Relaxed structures: Im-3m Na(110) on F-43m InP(110)

2 cells of Na(110) on 1 of InP(110), with [001] along [1-10]; the film is strained by −0.5% and −0.5% in the plane and +0.7% along its normal. The learned potential PET-MAD placed the film on the substrate, for up to three pairs of terminations. DFT then relaxed up to 6 Å on each side of the interface, with the rest of the substrate held and the rest of the film rigid, and the same atoms of each slab alone.

The interface (In11Na8P11), relaxed in r2SCAN+rVV10:
30
Lattice="4.162 0 0 0 5.886 0 0 0 46.08" pbc="T T F"
P 2.079 4.235 7.026
In 4.16 5.468 7.687
In 2.084 2.93 9.246
P 0.002 1.466 9.346
P 2.082 4.383 11.38
In 0.002 5.865 11.44
P 0 1.472 13.486
In 2.081 2.943 13.486
In 0 0 15.567
P 2.081 4.415 15.567
P 0 1.472 17.648
In 2.081 2.943 17.648
In 0 0 19.729
P 2.081 4.415 19.729
P 0 1.472 21.81
In 2.081 2.943 21.81
In 4.157 0 23.889
P 2.076 4.418 23.891
P 4.154 1.472 25.967
In 2.072 2.962 25.98
In 4.151 0.011 28.079
P 2.07 4.317 28.149
Na 4.15 2.87 29.406
Na 2.069 0.095 30.459
Na 2.072 3.168 33.053
Na 4.151 0.253 33.329
Na 2.071 0.298 36.2
Na 4.152 3.241 36.2
Na 4.153 0.302 39.175
Na 2.072 3.245 39.175

The strained slab of Im-3m Na(110) alone (Na8), relaxed in r2SCAN+rVV10:
8
Lattice="4.162 0 0 0 5.886 0 0 0 22.4" pbc="T T F"
Na 0.006 3.105 6.639
Na 2.086 0.164 6.752
Na 4.16 0.264 9.738
Na 2.082 3.201 9.669
Na 2.076 0.297 12.671
Na 4.157 3.24 12.671
Na 4.157 0.301 15.646
Na 2.076 3.244 15.646
